Relaxed structures from a DFT study of these cases:
- the reaction O-H* + Hf(NMe2)4 → O-Hf(NMe2)3* + HNMe2 (Hf(NMe2)4 = tetrakis(dimethylamido)hafnium) at a full inhibitor layer of (dimethylamino)trimethylsilane (bound by SiMe3(NMe2) + H* → SiC3H9* + C2H7N; 2.0 per nm²), less one molecule per cell, on β-Si3N4(0001) with 6.0 OH and 6.0 NH per nm²
- the reaction N-H* + Hf(NMe2)4 → N-Hf(NMe2)3* + HNMe2 (Hf(NMe2)4 = tetrakis(dimethylamido)hafnium) at a full inhibitor layer of (dimethylamino)trimethylsilane (bound by SiMe3(NMe2) + H* → SiC3H9* + C2H7N; 2.0 per nm²), less one molecule per cell, on β-Si3N4(0001) with 6.0 OH and 6.0 NH per nm²
- tetrakis(dimethylamido)hafnium adsorbed on a full inhibitor layer of (dimethylamino)trimethylsilane (bound by SiMe3(NMe2) + H* → SiC3H9* + C2H7N; 2.0 per nm²), less one molecule per cell, on β-Si3N4(0001) with 6.0 OH and 6.0 NH per nm²
- the reaction O-[C3H9Si]* + Hf(NMe2)4 → O-Hf(NMe2)3* + [C3H9Si]NMe2 (Hf(NMe2)4 = tetrakis(dimethylamido)hafnium) at a full inhibitor layer of (dimethylamino)trimethylsilane (bound by SiMe3(NMe2) + H* → SiC3H9* + C2H7N; 2.0 per nm²), less one molecule per cell, on β-Si3N4(0001) with 6.0 OH and 6.0 NH per nm²
- the reaction O-[C3H9Si]* + Hf(NMe2)4 → O-Hf(NMe2)3* + [C3H9Si]NMe2 (Hf(NMe2)4 = tetrakis(dimethylamido)hafnium) at a full inhibitor layer of (dimethylamino)trimethylsilane (bound by SiMe3(NMe2) + H* → SiC3H9* + C2H7N; 2.0 per nm²) on β-Si3N4(0001) with 6.0 OH and 6.0 NH per nm²
- the reaction O-H* + Hf(NMe2)4 → O-Hf(NMe2)3* + HNMe2 (Hf(NMe2)4 = tetrakis(dimethylamido)hafnium) at a full inhibitor layer of (dimethylamino)trimethylsilane (bound by SiMe3(NMe2) + H* → SiC3H9* + C2H7N; 2.0 per nm²) on β-Si3N4(0001) with 6.0 OH and 6.0 NH per nm²
- tetrakis(dimethylamido)hafnium adsorbed on a full inhibitor layer of (dimethylamino)trimethylsilane (bound by SiMe3(NMe2) + H* → SiC3H9* + C2H7N; 2.0 per nm²) on β-Si3N4(0001) with 6.0 OH and 6.0 NH per nm²
- the reaction N-H* + Hf(NMe2)4 → N-Hf(NMe2)3* + HNMe2 (Hf(NMe2)4 = tetrakis(dimethylamido)hafnium) at a full inhibitor layer of (dimethylamino)trimethylsilane (bound by SiMe3(NMe2) + H* → SiC3H9* + C2H7N; 2.0 per nm²) on β-Si3N4(0001) with 6.0 OH and 6.0 NH per nm²

They can include metastable forms and reference structures, such as a clean host or a free molecule. Learned potentials proposed many of the starting structures, and made any amorphous part.

A slab (C14H76HfN64O9Si47), relaxed in r2SCAN+rVV10 with the first 60 atoms held:
211
Lattice="13.1581 0 0 -6.5791 11.3953 0 0 0 27.5" pbc="T T F"
H 10.907 0.976 6
H 6.859 1.361 6
H 1.971 1.461 6
H 4.328 4.775 6
H 0.28 5.159 6
H 8.55 5.26 6
H -2.251 8.573 6
H 6.859 8.958 6
H 1.971 9.058 6
H 4.546 1.866 6.36
H -0.657 2.727 6.36
H 9.269 3.005 6.359
H -2.033 5.664 6.36
H 5.922 6.525 6.36
H 2.689 6.803 6.359
H 4.546 9.463 6.36
H -0.657 10.323 6.36
H -3.89 10.602 6.359
N 8.772 0 7.197
Si 10.487 0.212 7.197
Si 7.731 1.379 7.197
Si 1.52 2.207 7.197
N -0.203 2.392 7.197
N 4.609 2.426 7.197
N 8.752 2.779 7.197
N 2.193 3.798 7.197
Si 3.908 4.011 7.197
Si 1.152 5.177 7.197
Si 8.099 6.006 7.197
N -1.97 6.225 7.197
N 6.376 6.191 7.197
N 2.173 6.577 7.197
N -4.386 7.597 7.197
Si -2.672 7.809 7.197
Si 7.731 8.975 7.197
Si 1.52 9.804 7.197
N -0.203 9.989 7.197
N 4.609 10.023 7.197
N -4.406 10.375 7.197
N 4.386 0 8.649
N 10.985 1.02 8.649
N 1.97 1.372 8.649
N 6.783 1.406 8.649
Si 5.059 1.591 8.649
Si -1.152 2.42 8.649
Si 9.251 3.586 8.649
N -2.193 3.799 8.649
N 4.406 4.818 8.649
N 0.203 5.205 8.649
N 8.549 5.171 8.649
Si -1.52 5.389 8.649
Si 5.427 6.218 8.649
Si 2.672 7.384 8.649
N 4.386 7.597 8.649
N -2.173 8.617 8.649
N 1.97 8.969 8.649
N 6.782 9.003 8.649
Si 5.059 9.188 8.649
Si -1.152 10.017 8.649
Si -3.908 11.183 8.649
N 8.773 -0.001 10.117
Si 10.487 0.21 10.1
Si 7.72 1.381 10.11
Si 1.509 2.212 10.094
N -0.218 2.407 10.09
N 4.627 2.403 10.103
N 8.75 2.789 10.098
N 2.198 3.802 10.14
Si 3.93 3.983 10.11
Si 1.164 5.189 10.102
Si 8.089 6.013 10.096
N -1.957 6.214 10.104
N 6.362 6.203 10.102
N 2.191 6.589 10.095
N -4.386 7.601 10.116
Si -2.665 7.798 10.101
Si 7.742 8.991 10.088
Si 1.51 9.806 10.089
N -0.214 9.966 10.095
N 4.618 10.017 10.097
N -4.4 10.388 10.094
N 1.953 1.378 11.536
Si -1.167 2.432 11.548
Si 5.402 6.209 11.548
Si 2.677 7.401 11.547
N 1.979 8.976 11.531
N 6.799 9.03 11.542
Si -3.893 11.213 11.542
N 10.99 1.016 11.552
N 6.788 1.353 11.561
Si 5.056 1.591 11.635
Si 9.231 3.602 11.555
N 10.951 3.816 11.637
N 4.401 4.819 11.565
N 0.235 5.247 11.567
N 8.527 5.191 11.554
Si -1.492 5.386 11.565
N -2.18 8.585 11.568
Si 5.078 9.203 11.555
Si -1.161 9.997 11.554
N -2.192 11.366 11.614
N 4.396 7.613 11.667
N -0.127 2.505 12.879
N 8.714 2.727 12.917
N -0.141 9.963 12.926
Si 10.478 0.255 13.015
Si 7.723 1.354 13.01
Si 1.547 2.224 12.997
N 4.571 2.372 12.997
Si 3.978 3.879 12.992
Si 1.183 5.137 13.029
Si 8.101 6.002 13.013
N -2.015 6.232 12.994
N 6.374 6.218 13.005
N 2.211 6.527 12.965
Si -2.695 7.812 13.019
Si 7.739 8.972 12.99
Si 1.544 9.811 12.984
N 4.585 10.06 12.979
N -4.389 10.342 12.963
N 8.752 7.596 13.134
N 2.207 11.382 13.136
N 2.25 3.796 13.241
H -2.485 5.589 13.629
H 3.018 6.41 13.572
H 6.136 7.045 13.557
H 4.054 9.436 13.589
H -3.597 10.254 13.596
H -0.586 2.794 13.733
H 8.962 3.181 13.788
H -0.616 10.243 13.773
H 5.433 5.253 13.95
H 1.744 0.341 14.029
H 1.916 8.006 14.12
H 5.979 9.583 14.092
H -0.556 5.77 14.164
O 10.993 1.07 14.317
O 1.8 1.282 14.307
O 4.616 4.769 14.336
O 8.573 5.145 14.314
O -2.243 8.674 14.333
O 2.068 8.959 14.29
O 6.726 8.972 14.28
O 0.217 5.204 14.351
O 6.915 1.368 14.458
H 7.827 5.042 15.004
H 7.379 0.766 15.051
H 3.293 2.566 15.061
H 5.065 1.114 15.497
H 3.957 7.051 15.473
H 3.443 0.439 15.732
H 6.073 7.093 15.879
H 0.182 0.096 15.998
Si 11.091 1.116 15.955
N 3.602 2.508 16.033
H -0.697 3.201 16.014
H 10.737 3.556 15.995
H -2.678 6.107 15.957
H 2.279 7.007 16.034
H 7.817 7.031 16.008
Si -2.14 8.523 15.981
C 4.172 1.152 16.118
H 0.274 9.089 16.084
H -4.537 9.243 16.071
H -0.941 6.343 16.19
H -0.717 10.545 16.216
N 6.854 5.17 16.342
H 2.513 11.073 16.286
C 11.493 2.878 16.405
C 6.89 6.631 16.436
C -1.928 6.732 16.448
C 3.326 6.979 16.361
H 5.535 10.288 16.395
H 8.691 1.399 16.5
Hf 4.897 4.352 16.517
C -0.642 9.497 16.518
C 5.827 11.331 16.543
H 1.851 3.526 16.633
C 9.443 0.63 16.697
H 1.728 1.758 16.669
C -3.699 9.199 16.773
C 2.386 2.605 16.869
H 8.889 5.044 16.9
H 7.992 3.534 17.037
H 3.508 7.877 16.967
N 3.588 5.761 17.108
H 4.393 0.914 17.155
C 7.919 4.614 17.175
H -3.554 10.201 17.18
H 6.354 1.685 17.518
H -1.65 3.023 17.489
H -2.06 6.61 17.527
H 6.824 6.982 17.477
H 12.606 0.073 17.61
H -4.011 8.555 17.599
H -0.542 9.481 17.607
H 9.516 0.519 17.782
H 2.681 2.606 17.92
H 1.634 5.717 17.896
H 7.759 4.812 18.243
C 2.678 5.677 18.238
N 5.397 3.408 18.272
C 6.124 2.171 18.468
H 2.813 4.749 18.793
H 2.832 6.514 18.934
H 7.083 2.358 18.975
H 5.569 1.451 19.089
H 4.95 5.151 19.385
C 5.322 4.136 19.529
H 6.314 4.215 19.997
H 4.664 3.634 20.256

A slab (C12H69HfN63O9Si47), relaxed in r2SCAN+rVV10 with the first 60 atoms held:
201
Lattice="13.1581 0 0 -6.5791 11.3953 0 0 0 27.5" pbc="T T F"
H 10.907 0.976 6
H 6.859 1.361 6
H 1.971 1.461 6
H 4.328 4.775 6
H 0.28 5.159 6
H 8.55 5.26 6
H -2.251 8.573 6
H 6.859 8.958 6
H 1.971 9.058 6
H 4.546 1.866 6.36
H -0.657 2.727 6.36
H 9.269 3.005 6.359
H -2.033 5.664 6.36
H 5.922 6.525 6.36
H 2.689 6.803 6.359
H 4.546 9.463 6.36
H -0.657 10.323 6.36
H -3.89 10.602 6.359
N 8.772 0 7.197
Si 10.487 0.212 7.197
Si 7.731 1.379 7.197
Si 1.52 2.207 7.197
N -0.203 2.392 7.197
N 4.609 2.426 7.197
N 8.752 2.779 7.197
N 2.193 3.798 7.197
Si 3.908 4.011 7.197
Si 1.152 5.177 7.197
Si 8.099 6.006 7.197
N -1.97 6.225 7.197
N 6.376 6.191 7.197
N 2.173 6.577 7.197
N -4.386 7.597 7.197
Si -2.672 7.809 7.197
Si 7.731 8.975 7.197
Si 1.52 9.804 7.197
N -0.203 9.989 7.197
N 4.609 10.023 7.197
N -4.406 10.375 7.197
N 4.386 0 8.649
N 10.985 1.02 8.649
N 1.97 1.372 8.649
N 6.783 1.406 8.649
Si 5.059 1.591 8.649
Si -1.152 2.42 8.649
Si 9.251 3.586 8.649
N -2.193 3.799 8.649
N 4.406 4.818 8.649
N 0.203 5.205 8.649
N 8.549 5.171 8.649
Si -1.52 5.389 8.649
Si 5.427 6.218 8.649
Si 2.672 7.384 8.649
N 4.386 7.597 8.649
N -2.173 8.617 8.649
N 1.97 8.969 8.649
N 6.782 9.003 8.649
Si 5.059 9.188 8.649
Si -1.152 10.017 8.649
Si -3.908 11.183 8.649
Si 10.492 0.205 10.105
Si 7.729 1.379 10.096
Si 1.508 2.207 10.098
N -0.219 2.388 10.099
N 4.627 2.403 10.128
N 8.753 2.784 10.094
N 2.193 3.797 10.113
Si 3.917 3.984 10.083
Si 1.163 5.188 10.096
Si 8.093 6.013 10.094
N -1.964 6.209 10.102
N 6.367 6.206 10.091
N 2.184 6.591 10.095
N -4.383 7.602 10.115
Si -2.664 7.798 10.104
Si 7.743 8.991 10.092
Si 1.51 9.804 10.094
N -0.218 9.98 10.105
N 4.621 10.015 10.099
N -4.393 10.39 10.1
N 2.195 11.394 10.117
N 1.979 1.387 11.543
Si 9.239 3.6 11.549
N 4.389 4.833 11.51
N 0.224 5.236 11.549
N 8.528 5.179 11.542
Si 5.406 6.22 11.529
N 1.99 8.982 11.535
N 6.801 9.022 11.544
N 10.989 0.994 11.568
N 6.792 1.353 11.551
Si -1.157 2.401 11.568
N 10.961 3.79 11.641
Si -1.499 5.367 11.554
Si 2.674 7.4 11.551
N -2.177 8.586 11.575
Si 5.081 9.196 11.559
Si -1.162 10 11.571
Si -3.899 11.206 11.559
Si 5.07 1.601 11.656
N 4.391 7.61 11.654
N -2.191 11.387 11.662
N -0.124 2.426 12.917
N 8.728 2.708 12.908
Si 3.919 3.965 12.93
N -0.144 9.952 12.942
Si 10.49 0.23 13.04
Si 7.756 1.331 12.964
Si 1.562 2.213 13.017
Si 1.161 5.142 13.012
Si 8.09 5.979 13.015
N -2.028 6.199 12.977
N 6.378 6.226 12.963
N 2.193 6.526 12.961
Si -2.695 7.781 13.016
Si 7.742 8.94 12.998
Si 1.541 9.789 13.001
N 4.584 10.038 12.985
N -4.395 10.317 12.963
N 4.683 2.475 13.064
N 2.224 3.8 13.144
N 8.76 7.568 13.128
N 2.204 11.367 13.157
H -2.513 5.559 13.606
H 2.968 6.439 13.614
H 6.124 7.013 13.563
H 4.081 9.407 13.609
H -3.627 10.262 13.629
H -0.575 2.774 13.755
H 9.101 3.071 13.775
H -0.663 9.807 13.8
H 5.394 5.261 13.909
H 1.826 0.392 14.144
H -0.588 5.743 14.145
O 4.566 4.792 14.231
H 1.857 8.015 14.233
H 6.011 9.527 14.17
O 10.984 1.036 14.349
O 2.004 1.334 14.315
O 8.512 5.106 14.3
O 0.183 5.172 14.321
O -2.194 8.583 14.348
O 6.744 8.894 14.297
O 2.05 8.965 14.325
O 6.835 1.404 14.366
H 7.718 4.663 14.833
H 7.186 0.799 15.032
Hf 5.174 2.751 15.271
H -0.811 10.934 15.649
H 0.504 0.385 15.881
N 6.738 4.097 15.912
Si 11.267 1.032 15.979
H 10.686 3.432 16.013
H 9.236 6.447 16.018
Si -2.224 8.27 15.993
H 8.253 2.65 16.108
H -0.72 3.225 16.057
H 1.881 4.667 16.101
H 3.482 5.416 16.081
H -2.29 5.781 16.059
H 5.558 5.853 16.074
H 0.21 8.971 16.162
N 3.491 3.31 16.328
H -0.042 7.238 16.299
H 6.077 10.373 16.271
H -3.167 10.569 16.314
C 12.78 0.051 16.428
C 11.491 2.824 16.433
C -2.92 6.602 16.411
H -4.394 9.303 16.39
H 2.962 10.698 16.368
C 2.893 4.622 16.527
C 6.35 5.33 16.607
C -0.452 8.215 16.579
C -0.604 11.357 16.635
N 5.511 1.321 16.737
H 1.616 2.412 16.654
C 7.84 3.491 16.664
H 7.207 6.011 16.688
C -3.373 9.564 16.689
C 9.809 0.252 16.844
H 8.927 0.892 16.845
H 8.648 4.219 16.807
H 0.476 11.24 16.846
H 2.991 1.34 16.911
C 2.643 2.363 17.036
H -1.109 10.711 17.36
H 12.985 0.199 17.493
H -1.674 2.971 17.516
H -2.958 6.524 17.503
H 2.796 4.835 17.603
H 5.99 5.13 17.625
H 7.535 3.133 17.654
H -0.4 8.283 17.669
H -3.352 9.605 17.781
H 10.053 0.04 17.888
C 5.414 1.669 18.144
H 2.603 2.594 18.112
H 5.119 2.711 18.27
H 4.675 1.041 18.665
H 6.375 1.518 18.658

A slab (C6H52N60O9Si47), relaxed in r2SCAN+rVV10 with the first 60 atoms held:
174
Lattice="13.1581 0 0 -6.5791 11.3953 0 0 0 25" pbc="T T F"
H 10.907 0.976 6
H 6.859 1.361 6
H 1.971 1.461 6
H 4.328 4.775 6
H 0.28 5.159 6
H 8.55 5.26 6
H -2.251 8.573 6
H 6.859 8.958 6
H 1.971 9.058 6
H 4.546 1.866 6.36
H -0.657 2.727 6.36
H 9.269 3.005 6.359
H -2.033 5.664 6.36
H 5.922 6.525 6.36
H 2.689 6.803 6.359
H 4.546 9.463 6.36
H -0.657 10.323 6.36
H -3.89 10.602 6.359
N 8.772 0 7.197
Si 10.487 0.212 7.197
Si 7.731 1.379 7.197
Si 1.52 2.207 7.197
N -0.203 2.392 7.197
N 4.609 2.426 7.197
N 8.752 2.779 7.197
N 2.193 3.798 7.197
Si 3.908 4.011 7.197
Si 1.152 5.177 7.197
Si 8.099 6.006 7.197
N -1.97 6.225 7.197
N 6.376 6.191 7.197
N 2.173 6.577 7.197
N -4.386 7.597 7.197
Si -2.672 7.809 7.197
Si 7.731 8.975 7.197
Si 1.52 9.804 7.197
N -0.203 9.989 7.197
N 4.609 10.023 7.197
N -4.406 10.375 7.197
N 4.386 0 8.649
N 10.985 1.02 8.649
N 1.97 1.372 8.649
N 6.783 1.406 8.649
Si 5.059 1.591 8.649
Si -1.152 2.42 8.649
Si 9.251 3.586 8.649
N -2.193 3.799 8.649
N 4.406 4.818 8.649
N 0.203 5.205 8.649
N 8.549 5.171 8.649
Si -1.52 5.389 8.649
Si 5.427 6.218 8.649
Si 2.672 7.384 8.649
N 4.386 7.597 8.649
N -2.173 8.617 8.649
N 1.97 8.969 8.649
N 6.782 9.003 8.649
Si 5.059 9.188 8.649
Si -1.152 10.017 8.649
Si -3.908 11.183 8.649
Si 10.489 0.205 10.103
Si 7.736 1.384 10.097
Si 1.506 2.212 10.096
N -0.221 2.398 10.1
N 4.616 2.407 10.1
N 8.757 2.791 10.098
N 2.194 3.802 10.122
Si 3.915 3.995 10.099
Si 1.159 5.191 10.101
Si 8.089 6.008 10.098
N -1.964 6.211 10.102
N 6.362 6.194 10.101
N 2.191 6.587 10.097
N 8.768 7.599 10.121
Si -2.668 7.798 10.1
Si 7.737 8.99 10.095
Si 1.509 9.804 10.096
N -0.22 9.978 10.098
N 4.616 10.011 10.099
N -4.397 10.389 10.097
N 2.193 11.394 10.114
N 1.974 1.39 11.539
N 6.79 1.383 11.536
N 1.975 8.975 11.536
N 6.793 9.031 11.546
N 10.979 1.008 11.554
Si 5.079 1.574 11.56
Si -1.164 2.409 11.569
Si 9.238 3.59 11.567
N 4.425 4.791 11.551
N 0.221 5.235 11.555
N 8.54 5.184 11.557
Si -1.5 5.385 11.566
Si 5.415 6.204 11.561
Si 2.672 7.398 11.558
N -2.185 8.599 11.556
Si 5.07 9.196 11.565
Si -1.156 9.994 11.565
Si -3.911 11.208 11.553
N 10.959 3.804 11.66
N 4.394 7.599 11.666
N -2.194 11.384 11.662
N -0.135 2.408 12.921
N 8.698 2.717 12.921
N -0.137 9.972 12.925
Si 10.469 0.253 13.03
Si 7.714 1.332 13.01
Si 1.544 2.22 13.009
N 4.578 2.438 12.967
Si 3.903 4.015 13.019
Si 1.151 5.147 13.026
Si 8.112 6.021 12.997
N 6.411 6.222 12.978
N -2.011 6.253 12.982
N 2.191 6.521 12.961
Si -2.687 7.833 13.02
Si 7.723 8.967 13.004
Si 1.545 9.802 13.003
N 4.573 10.057 12.982
N -4.41 10.341 12.963
N 2.208 3.799 13.165
N 8.762 7.605 13.152
N 2.195 11.38 13.15
H 4.119 1.816 13.631
H -2.475 5.615 13.626
H 2.967 6.425 13.616
H 6.113 6.97 13.606
H 4.067 9.434 13.614
H -3.632 10.257 13.614
H -0.599 2.677 13.78
H 9.082 3.047 13.798
H -0.574 10.339 13.761
H 1.846 0.425 14.192
H 6.041 1.982 14.241
H 5.292 5.213 14.19
H -0.568 5.791 14.171
H 1.894 8.006 14.189
H 5.972 9.541 14.158
O 10.975 1.103 14.306
O 6.754 1.328 14.332
O 2.057 1.369 14.311
O 4.385 4.884 14.317
O 8.648 5.14 14.291
O 0.178 5.185 14.335
O -2.227 8.719 14.298
O 6.728 8.935 14.303
O 2.076 8.957 14.304
H 8.52 5.576 15.139
Si 10.951 1.131 15.964
Si -2.181 8.798 15.956
H 0.228 1.587 16.147
H 8.505 1.564 16.147
H -0.688 3.092 16.14
H 0.259 9.231 16.085
H -0.64 10.749 16.051
H 9.428 3.072 16.172
H -4.624 9.252 16.157
H 3.546 10.199 16.178
H -3.687 10.752 16.179
H -3.024 6.49 16.342
H -1.257 6.513 16.308
H 5.312 10.26 16.335
C -0.648 9.726 16.44
C 9.419 2.033 16.518
C -0.689 2.06 16.504
C -3.702 9.712 16.52
C -2.142 7.063 16.639
C 4.381 10.774 16.591
H -0.586 9.797 17.529
H -0.637 2.105 17.596
H 9.365 2.058 17.61
H -3.751 9.739 17.612
H -2.123 7.079 17.732
H 4.289 10.75 17.68

A slab (C6H52N60O9Si47), relaxed in r2SCAN+rVV10 with the first 60 atoms held:
174
Lattice="13.1581 0 0 -6.5791 11.3953 0 0 0 25" pbc="T T F"
H 10.907 0.976 6
H 6.859 1.361 6
H 1.971 1.461 6
H 4.328 4.775 6
H 0.28 5.159 6
H 8.55 5.26 6
H -2.251 8.573 6
H 6.859 8.958 6
H 1.971 9.058 6
H 4.546 1.866 6.36
H -0.657 2.727 6.36
H 9.269 3.005 6.359
H -2.033 5.664 6.36
H 5.922 6.525 6.36
H 2.689 6.803 6.359
H 4.546 9.463 6.36
H -0.657 10.323 6.36
H -3.89 10.602 6.359
N 8.772 0 7.197
Si 10.487 0.212 7.197
Si 7.731 1.379 7.197
Si 1.52 2.207 7.197
N -0.203 2.392 7.197
N 4.609 2.426 7.197
N 8.752 2.779 7.197
N 2.193 3.798 7.197
Si 3.908 4.011 7.197
Si 1.152 5.177 7.197
Si 8.099 6.006 7.197
N -1.97 6.225 7.197
N 6.376 6.191 7.197
N 2.173 6.577 7.197
N -4.386 7.597 7.197
Si -2.672 7.809 7.197
Si 7.731 8.975 7.197
Si 1.52 9.804 7.197
N -0.203 9.989 7.197
N 4.609 10.023 7.197
N -4.406 10.375 7.197
N 4.386 0 8.649
N 10.985 1.02 8.649
N 1.97 1.372 8.649
N 6.783 1.406 8.649
Si 5.059 1.591 8.649
Si -1.152 2.42 8.649
Si 9.251 3.586 8.649
N -2.193 3.799 8.649
N 4.406 4.818 8.649
N 0.203 5.205 8.649
N 8.549 5.171 8.649
Si -1.52 5.389 8.649
Si 5.427 6.218 8.649
Si 2.672 7.384 8.649
N 4.386 7.597 8.649
N -2.173 8.617 8.649
N 1.97 8.969 8.649
N 6.782 9.003 8.649
Si 5.059 9.188 8.649
Si -1.152 10.017 8.649
Si -3.908 11.183 8.649
Si 10.489 0.204 10.102
Si 7.736 1.385 10.096
Si 1.506 2.213 10.095
N -0.22 2.398 10.099
N 4.616 2.408 10.1
N 8.757 2.791 10.099
N 2.194 3.802 10.122
Si 3.915 3.995 10.099
Si 1.161 5.191 10.101
Si 8.088 6.009 10.098
N -1.965 6.21 10.101
N 6.361 6.195 10.102
N 2.191 6.588 10.098
N 8.769 7.6 10.118
Si -2.668 7.797 10.098
Si 7.738 8.99 10.095
Si 1.508 9.805 10.096
N -0.219 9.98 10.097
N 4.616 10.011 10.1
N -4.396 10.389 10.097
N 2.193 11.394 10.114
N 1.975 1.391 11.537
N 6.791 1.386 11.536
N 1.971 8.976 11.538
N 6.794 9.031 11.547
N 10.978 1.008 11.553
Si 5.08 1.575 11.561
Si -1.165 2.408 11.567
Si 9.238 3.592 11.566
N 4.423 4.791 11.551
N 0.221 5.232 11.553
N 8.539 5.184 11.556
Si -1.498 5.381 11.562
Si 5.414 6.203 11.562
Si 2.67 7.399 11.562
N -2.18 8.597 11.554
Si 5.071 9.196 11.567
Si -1.156 9.996 11.564
Si -3.909 11.21 11.552
N 10.958 3.803 11.658
N 4.392 7.6 11.67
N -2.193 11.385 11.662
N -0.136 2.406 12.919
N 8.693 2.728 12.926
N -0.14 9.985 12.928
Si 10.471 0.253 13.028
Si 7.716 1.338 13.009
Si 1.543 2.221 13.007
N 4.577 2.438 12.968
Si 3.902 4.015 13.02
Si 1.15 5.146 13.026
Si 8.114 6.02 12.997
N -2.009 6.246 12.978
N 6.412 6.219 12.976
N 2.186 6.522 12.963
Si -2.684 7.826 13.013
Si 7.729 8.967 13.001
Si 1.544 9.809 13.002
N 4.576 10.058 12.982
N -4.405 10.342 12.962
N 8.765 7.604 13.138
N 2.196 11.386 13.148
N 2.207 3.798 13.162
H 4.119 1.814 13.632
H -2.486 5.605 13.609
H 2.959 6.431 13.622
H 6.111 6.955 13.615
H 4.076 9.435 13.618
H -3.622 10.258 13.609
H -0.57 10.4 13.746
H -0.6 2.669 13.778
H 9.077 3.059 13.802
H 1.849 0.423 14.175
H 5.294 5.196 14.209
H -0.567 5.786 14.175
H 1.873 8.026 14.223
H 5.998 9.549 14.186
O 10.975 1.103 14.306
O 6.756 1.321 14.333
O 2.05 1.366 14.308
H 6.045 1.977 14.253
O 4.381 4.881 14.32
O 0.175 5.175 14.335
O 8.653 5.163 14.307
O -2.226 8.696 14.299
O 6.751 8.94 14.315
O 2.073 8.975 14.311
H 8.646 5.68 15.119
H -1.53 11.18 15.856
Si 10.949 1.128 15.964
Si -2.14 8.787 15.952
H -0.698 3.095 16.122
H 0.325 8.724 16.133
H 3.577 10.184 16.148
H -3.273 11.012 16.075
H 8.499 1.527 16.159
H 0.224 1.596 16.164
H 9.395 3.048 16.156
H -0.34 7.093 16.219
H -4.486 7.988 16.174
H 5.335 10.268 16.358
C -2.304 10.594 16.362
C 9.408 2.015 16.518
C -0.7 2.07 16.505
H -3.307 6.7 16.545
C -0.502 8.129 16.527
C 4.39 10.769 16.588
C -3.533 7.766 16.662
H -2.183 10.766 17.434
H -0.659 2.135 17.595
H 9.361 2.055 17.609
H -0.444 8.16 17.619
H -3.657 7.946 17.732
H 4.267 10.741 17.674
